Relaxed crystal structures

Na2TiCl6 (R-3), relaxed in r2SCAN+rVV10:
{"group": "R-3", "cell": {"a": 6.653, "c": 16.69}, "sites": [["Na", "6c", 0, 0, 0.3146], ["Ti", "3a", 0, 0, 0], ["Cl", "18f", -0.032, 0.2711, 0.9184]]}

K2TiCl6 (Fm-3m), relaxed in r2SCAN+rVV10:
{"group": "Fm-3m", "cell": {"a": 9.674}, "sites": [["K", "8c", 0.25, 0.25, 0.25], ["Ti", "4a", 0, 0, 0], ["Cl", "24e", 0.2419, 0, 0]]}

Ag2TiCl6 (R-3), relaxed in r2SCAN+rVV10:
{"group": "R-3", "cell": {"a": 6.446, "c": 16.868}, "sites": [["Ag", "6c", 0, 0, 0.2195], ["Ti", "3a", 0, 0, 0], ["Cl", "18f", -0.0476, 0.2712, 0.9197]]}

Cu2TiCl6 (R-3), relaxed in r2SCAN+rVV10:
{"group": "R-3", "cell": {"a": 6.185, "c": 17.219}, "sites": [["Cu", "6c", 0, 0, 0.252], ["Ti", "3a", 0, 0, 0], ["Cl", "18f", -0.016, 0.3011, 0.9193]]}

PdS2Cl6 (C2/m), relaxed in r2SCAN+rVV10:
{"group": "C2/m", "cell": {"a": 7.78, "b": 6.552, "c": 9.305, "beta": 101.75}, "sites": [["Pd", "2a", 0, 0, 0], ["S", "4i", 0.0416, 0, 0.7662], ["Cl", "4i", 0.3026, 0, 0.0658], ["Cl", "8j", 0.8996, 0.2372, 0.6639]]}

K2PdCl5 (P4/mmm), no spin, relaxed in r2SCAN+rVV10:
{"group": "P4/mmm", "cell": {"a": 6.933, "c": 8.935}, "sites": [["Pd", "1a", 0, 0, 0], ["Pd", "1d", 0.5, 0.5, 0.5], ["K", "4i", 0, 0.5, 0.2642], ["Cl", "4j", 0.2386, 0.2386, 0], ["Cl", "2g", 0, 0, 0.258], ["Cl", "4k", 0.2663, 0.2663, 0.5]]}
